Relaxed structures: PdIn2Br4Cl2

A uniaxial stress strained PdIn2Br4Cl2 along [001]. Positive strain is tensile. Indices refer to the conventional cell of the ordered crystal (I4/mmm). The atoms and the rest of the lattice relaxed, so that the only stress is the imposed one.

PdIn2Br4Cl2 (I4/mmm), unstable to distortion according to a learned potential, relaxed in r2SCAN (VASP):
{"group": "I4/mmm", "cell": {"a": 7.208, "c": 9.918}, "sites": [["Br", "8h", 0.2435, 0.2435, 0], ["Cl", "4e", 0, 0, 0.2347], ["In", "4d", 0, 0.5, 0.25], ["Pd", "2a", 0, 0, 0]]}

PdIn2Br4Cl2 (I4/mmm), unstable to distortion according to a learned potential, relaxed in PBEsol (GPAW):
{"group": "I4/mmm", "cell": {"a": 7.085, "c": 9.519}, "sites": [["Br", "8h", 0.2462, 0.2462, 0], ["Cl", "4e", 0, 0, 0.2432], ["In", "4d", 0, 0.5, 0.25], ["Pd", "2a", 0, 0, 0]]}

PdIn2Br4Cl2 (I4/mmm), unstable to distortion according to a learned potential, relaxed in r2SCAN-L (VASP):
{"group": "I4/mmm", "cell": {"a": 7.197, "c": 9.879}, "sites": [["Br", "8h", 0.2452, 0.2452, 0], ["Cl", "4e", 0, 0, 0.2368], ["In", "4d", 0, 0.5, 0.25], ["Pd", "2a", 0, 0, 0]]}

PdIn2Br4Cl2 (I4/mmm), unstable to distortion according to a learned potential, relaxed in HSE06 (VASP):
{"group": "I4/mmm", "cell": {"a": 7.289, "c": 10.096}, "sites": [["Br", "8h", 0.2388, 0.2388, 0], ["Cl", "4e", 0, 0, 0.2289], ["In", "4d", 0, 0.5, 0.25], ["Pd", "2a", 0, 0, 0]]}

PdIn2Br4Cl2 (I4/mmm), unstable to distortion according to a learned potential, relaxed in LDA (SIESTA):
{"group": "I4/mmm", "cell": {"a": 6.899, "c": 9.479}, "sites": [["Br", "8h", 0.2475, 0.2475, 0.5], ["Cl", "4e", 0, 0, 0.2429], ["In", "4d", 0, 0.5, 0.25], ["Pd", "2a", 0, 0, 0]]}

PdIn2Br4Cl2 (I4/mmm), -0.5% uniaxial strain along [001], relaxed in r2SCAN (VASP):
{"group": "I4/mmm", "cell": {"a": 7.22, "c": 9.869}, "sites": [["Br", "8h", 0.2431, 0.2431, 0], ["Cl", "4e", 0, 0, 0.2358], ["In", "4d", 0, 0.5, 0.25], ["Pd", "2a", 0, 0, 0]]}

PdIn2Br4Cl2 (I4/mmm), -0.5% uniaxial strain along [001], relaxed in PBEsol (GPAW):
{"group": "I4/mmm", "cell": {"a": 7.099, "c": 9.471}, "sites": [["Br", "8h", 0.2458, 0.2458, 0], ["Cl", "4e", 0, 0, 0.2444], ["In", "4d", 0, 0.5, 0.25], ["Pd", "2a", 0, 0, 0]]}

PdIn2Br4Cl2 (I4/mmm), -0.5% uniaxial strain along [001], relaxed in r2SCAN-L (VASP):
{"group": "I4/mmm", "cell": {"a": 7.209, "c": 9.829}, "sites": [["Br", "8h", 0.2449, 0.2449, 0], ["Cl", "4e", 0, 0, 0.2379], ["In", "4d", 0, 0.5, 0.25], ["Pd", "2a", 0, 0, 0]]}

PdIn2Br4Cl2 (I4/mmm), -0.5% uniaxial strain along [001], relaxed in HSE06 (VASP):
{"group": "I4/mmm", "cell": {"a": 7.303, "c": 10.047}, "sites": [["Br", "8h", 0.2384, 0.2384, 0], ["Cl", "4e", 0, 0, 0.2299], ["In", "4d", 0, 0.5, 0.25], ["Pd", "2a", 0, 0, 0]]}

PdIn2Br4Cl2 (I4/mmm), -0.5% uniaxial strain along [001], relaxed in LDA (SIESTA):
{"group": "I4/mmm", "cell": {"a": 6.931, "c": 9.387}, "sites": [["Br", "8h", 0.2487, 0.2487, 0.5], ["Cl", "4e", 0, 0, 0.2453], ["In", "4d", 0, 0.5, 0.25], ["Pd", "2a", 0, 0, 0]]}

PdIn2Br4Cl2 (I4/mmm), -1% uniaxial strain along [001], relaxed in r2SCAN (VASP):
{"group": "I4/mmm", "cell": {"a": 7.232, "c": 9.819}, "sites": [["Br", "8h", 0.2428, 0.2428, 0], ["Cl", "4e", 0, 0, 0.2369], ["In", "4d", 0, 0.5, 0.25], ["Pd", "2a", 0, 0, 0]]}

PdIn2Br4Cl2 (I4/mmm), -1% uniaxial strain along [001], relaxed in PBEsol (GPAW):
{"group": "I4/mmm", "cell": {"a": 7.113, "c": 9.423}, "sites": [["Br", "8h", 0.2453, 0.2453, 0], ["Cl", "4e", 0, 0, 0.2456], ["In", "4d", 0, 0.5, 0.25], ["Pd", "2a", 0, 0, 0]]}

PdIn2Br4Cl2 (I4/mmm), -1% uniaxial strain along [001], relaxed in r2SCAN-L (VASP):
{"group": "I4/mmm", "cell": {"a": 7.222, "c": 9.779}, "sites": [["Br", "8h", 0.2444, 0.2444, 0], ["Cl", "4e", 0, 0, 0.239], ["In", "4d", 0, 0.5, 0.25], ["Pd", "2a", 0, 0, 0]]}

PdIn2Br4Cl2 (I4/mmm), -1% uniaxial strain along [001], relaxed in HSE06 (VASP):
{"group": "I4/mmm", "cell": {"a": 7.317, "c": 9.997}, "sites": [["Br", "8h", 0.238, 0.238, 0], ["Cl", "4e", 0, 0, 0.2311], ["In", "4d", 0, 0.5, 0.25], ["Pd", "2a", 0, 0, 0]]}

PdIn2Br4Cl2 (I4/mmm), -1% uniaxial strain along [001], relaxed in LDA (SIESTA):
{"group": "I4/mmm", "cell": {"a": 6.95, "c": 9.34}, "sites": [["Br", "8h", 0.2495, 0.2495, 0.5], ["Cl", "4e", 0, 0, 0.2466], ["In", "4d", 0, 0.5, 0.25], ["Pd", "2a", 0, 0, 0]]}

PdIn2Br4Cl2 (I4/mmm), -1.5% uniaxial strain along [001], relaxed in r2SCAN (VASP):
{"group": "I4/mmm", "cell": {"a": 7.245, "c": 9.77}, "sites": [["Br", "8h", 0.2423, 0.2423, 0], ["Cl", "4e", 0, 0, 0.238], ["In", "4d", 0, 0.5, 0.25], ["Pd", "2a", 0, 0, 0]]}

PdIn2Br4Cl2 (I4/mmm), -1.5% uniaxial strain along [001], relaxed in PBEsol (GPAW):
{"group": "I4/mmm", "cell": {"a": 7.128, "c": 9.375}, "sites": [["Br", "8h", 0.2448, 0.2448, 0], ["Cl", "4e", 0, 0, 0.2468], ["In", "4d", 0, 0.5, 0.25], ["Pd", "2a", 0, 0, 0]]}

PdIn2Br4Cl2 (I4/mmm), -1.5% uniaxial strain along [001], relaxed in r2SCAN-L (VASP):
{"group": "I4/mmm", "cell": {"a": 7.236, "c": 9.73}, "sites": [["Br", "8h", 0.244, 0.244, 0], ["Cl", "4e", 0, 0, 0.2401], ["In", "4d", 0, 0.5, 0.25], ["Pd", "2a", 0, 0, 0]]}

PdIn2Br4Cl2 (I4/mmm), -1.5% uniaxial strain along [001], relaxed in HSE06 (VASP):
{"group": "I4/mmm", "cell": {"a": 7.33, "c": 9.946}, "sites": [["Br", "8h", 0.2375, 0.2375, 0], ["Cl", "4e", 0, 0, 0.2322], ["In", "4d", 0, 0.5, 0.25], ["Pd", "2a", 0, 0, 0]]}

PdIn2Br4Cl2 (I4/mmm), -1.5% uniaxial strain along [001], relaxed in LDA (SIESTA):
{"group": "I4/mmm", "cell": {"a": 6.965, "c": 9.293}, "sites": [["Br", "8h", 0.25, 0.25, 0], ["Cl", "4e", 0, 0, 0.2478], ["In", "4d", 0, 0.5, 0.25], ["Pd", "2a", 0, 0, 0]]}

PdIn2Br4Cl2 (I4/mmm), -1.5% uniaxial strain along [001], other dimensions held, relaxed in r2SCAN (VASP):
{"group": "I4/mmm", "cell": {"a": 7.208, "c": 9.77}, "sites": [["Br", "8h", 0.2434, 0.2434, 0], ["Cl", "4e", 0, 0, 0.2379], ["In", "4d", 0, 0.5, 0.25], ["Pd", "2a", 0, 0, 0]]}

PdIn2Br4Cl2 (I4/mmm), -1.5% uniaxial strain along [001], other dimensions held, relaxed in PBEsol (GPAW):
{"group": "I4/mmm", "cell": {"a": 7.085, "c": 9.375}, "sites": [["Br", "8h", 0.246, 0.246, 0], ["Cl", "4e", 0, 0, 0.2466], ["In", "4d", 0, 0.5, 0.25], ["Pd", "2a", 0, 0, 0]]}

PdIn2Br4Cl2 (I4/mmm), -1.5% uniaxial strain along [001], other dimensions held, relaxed in r2SCAN-L (VASP):
{"group": "I4/mmm", "cell": {"a": 7.197, "c": 9.73}, "sites": [["Br", "8h", 0.2451, 0.2451, 0], ["Cl", "4e", 0, 0, 0.24], ["In", "4d", 0, 0.5, 0.25], ["Pd", "2a", 0, 0, 0]]}

PdIn2Br4Cl2 (I4/mmm), -1.5% uniaxial strain along [001], other dimensions held, relaxed in HSE06 (VASP):
{"group": "I4/mmm", "cell": {"a": 7.291, "c": 9.946}, "sites": [["Br", "8h", 0.2387, 0.2387, 0], ["Cl", "4e", 0, 0, 0.2321], ["In", "4d", 0, 0.5, 0.25], ["Pd", "2a", 0, 0, 0]]}

PdIn2Br4Cl2 (I4/mmm), -1.5% uniaxial strain along [001], other dimensions held, relaxed in LDA (SIESTA):
{"group": "I4/mmm", "cell": {"a": 6.914, "c": 9.293}, "sites": [["Br", "8h", 0.2484, 0.2484, 0.5], ["Cl", "4e", 0, 0, 0.2473], ["In", "4d", 0, 0.5, 0.25], ["Pd", "2a", 0, 0, 0]]}
